Relaxed surfaces of SrSiCu2 (R-3m)

Miller indices refer to the conventional cell with roughly a = 4.1 Å, c = 16.0 Å. A slab's termination, or an adsorbate's site, needn't be the most stable one. Unless it was free, the lattice is the bulk crystal's, which may come from another functional.

A (0001) slab (12 Cu, 6 Si and 6 Sr atoms), relaxed in r2SCAN:
24
Lattice="4.1314 0 0 0 7.1558 0 0 0 31.2632" pbc="T T F"
Sr 0 7.055 7.854
Cu 0 2.368 10.012
Cu 2.066 5.984 9.95
Si 2.066 1.19 10.414
Cu 2.066 3.592 10.373
Si 0 4.774 10.481
Cu 0 7.149 10.765
Sr 0 2.394 12.957
Sr 2.066 5.944 12.969
Cu 2.066 1.192 15.284
Cu 0 4.771 15.288
Si 0 0 15.632
Si 2.066 3.578 15.632
Cu 0 2.385 15.975
Cu 2.066 5.964 15.979
Sr 2.066 1.212 18.294
Sr 0 4.762 18.307
Cu 0 0.007 20.499
Si 0 2.382 20.782
Si 2.066 5.965 20.849
Cu 2.066 3.564 20.89
Cu 2.066 1.172 21.313
Cu 0 4.788 21.251
Sr 0 0.1 23.409

A (0001) slab (6 Cu, 3 Si and 3 Sr atoms), relaxed in r2SCAN with the first 4 atoms held:
12
Lattice="4.1314 0 0 -2.0657 3.5779 0 0 0 28.9796" pbc="T T F"
Sr 0 2.385 12.988
Cu 2.066 1.193 15.271
Si 0 0 15.632
Cu 0 2.385 15.992
Sr 0 0 7.735
Cu 0 2.385 9.939
Si 2.066 1.193 10.466
Cu 0 0 10.709
Sr 2.066 1.193 18.326
Si 0 2.385 20.649
Cu 0 0 20.832
Cu 2.066 1.193 21.256

A (10-14) slab (12 Cu, 6 Si and 6 Sr atoms), relaxed in r2SCAN:
24
Lattice="4.1314 0 0 0 7.1217 0 0 0 29.971" pbc="T T F"
Cu 0 2.512 7.899
Sr 2.066 7.094 8.245
Si 2.066 3.374 8.473
Cu 0 4.67 8.961
Cu 2.066 4.827 10.342
Sr 0 2.333 10.971
Si 0 5.911 10.994
Cu 2.066 6.941 11.651
Cu 0 0.122 12.991
Si 2.066 1.144 13.687
Sr 2.066 4.723 13.658
Cu 0 2.239 14.297
Cu 2.066 2.486 15.674
Sr 0 0.002 16.313
Si 0 3.581 16.284
Cu 2.066 4.603 16.98
Cu 0 4.905 18.32
Sr 2.066 2.392 19
Si 2.066 5.936 18.977
Cu 0 7.02 19.629
Cu 2.066 0.055 21.01
Si 0 1.351 21.498
Sr 0 4.752 21.726
Cu 2.066 2.213 22.072

A (10-17) slab (28 Cu, 14 Si and 14 Sr atoms), relaxed in r2SCAN:
56
Lattice="4.1314 0 0 0 19.7643 0 0 0 28.8013" pbc="T T F"
Sr 0 19.428 7.645
Cu 0 5.484 8.391
Cu 2.066 15.21 8.541
Si 0 16.195 8.866
Si 2.066 6.348 8.956
Cu 0 7.784 9.003
Cu 2.066 17.568 8.981
Sr 2.066 3.14 9.435
Sr 0 12.888 9.515
Cu 2.066 8.416 10.092
Cu 0 18.11 10.303
Si 2.066 19.332 10.593
Si 0 9.441 10.739
Cu 0 0.817 10.808
Cu 2.066 10.701 10.917
Sr 0 6.091 11.499
Sr 2.066 15.888 11.543
Cu 2.066 1.486 12.01
Cu 0 11.339 12.136
Si 0 2.619 12.468
Si 2.066 12.484 12.531
Cu 2.066 3.831 12.791
Cu 0 13.682 12.861
Sr 0 18.987 13.398
Sr 2.066 9.071 13.474
Cu 0 4.449 14.034
Cu 2.066 14.32 14.079
Si 2.066 5.638 14.401
Si 0 15.52 14.401
Cu 2.066 16.721 14.722
Cu 0 6.828 14.767
Sr 2.066 2.205 15.327
Sr 0 12.054 15.403
Cu 0 17.359 15.94
Cu 2.066 7.445 16.011
Si 0 8.657 16.333
Si 2.066 18.557 16.27
Cu 0 19.702 16.665
Cu 2.066 9.79 16.791
Sr 0 5.185 17.302
Sr 2.066 15.153 17.258
Cu 2.066 0.575 17.885
Cu 0 10.459 17.993
Si 0 1.835 18.062
Si 2.066 11.709 18.208
Cu 0 12.931 18.498
Cu 2.066 2.86 18.709
Sr 0 18.152 19.287
Sr 2.066 8.136 19.366
Cu 0 3.492 19.798
Si 2.066 4.928 19.846
Cu 2.066 13.472 19.82
Si 0 14.845 19.935
Cu 2.066 15.831 20.26
Cu 0 5.792 20.41
Sr 0 11.613 21.157

A (11-26) slab (14 Cu, 7 Si and 7 Sr atoms), relaxed in r2SCAN:
28
Lattice="7.1217 0 0 -2.3967 6.7425 0 0 0 25.6103" pbc="T T F"
Sr -0.05 1.279 7.845
Cu 2.505 3.391 7.842
Cu 2.06 5.856 8.134
Si 3.69 1.363 8.159
Cu 0.001 6.37 9.33
Sr 4.707 4.21 9.504
Si 1.119 4.21 9.568
Cu 2.152 2.024 9.854
Cu 0.021 2.545 10.953
Sr 4.681 0.374 11.129
Si 1.045 0.367 11.157
Cu -0.231 4.985 11.4
Cu 4.772 5.487 12.599
Sr 2.26 3.335 12.805
Si 5.821 3.335 12.805
Cu -0.253 1.182 13.011
Cu 4.75 1.684 14.211
Sr -0.161 6.296 14.481
Si 3.475 6.303 14.454
Cu 4.498 4.125 14.658
Cu 2.368 4.645 15.756
Si 3.401 2.459 16.042
Sr -0.187 2.459 16.106
Cu 4.519 0.299 16.28
Cu 2.459 0.813 17.476
Si 0.83 5.307 17.452
Cu 2.015 3.278 17.769
Sr 4.57 5.39 17.765
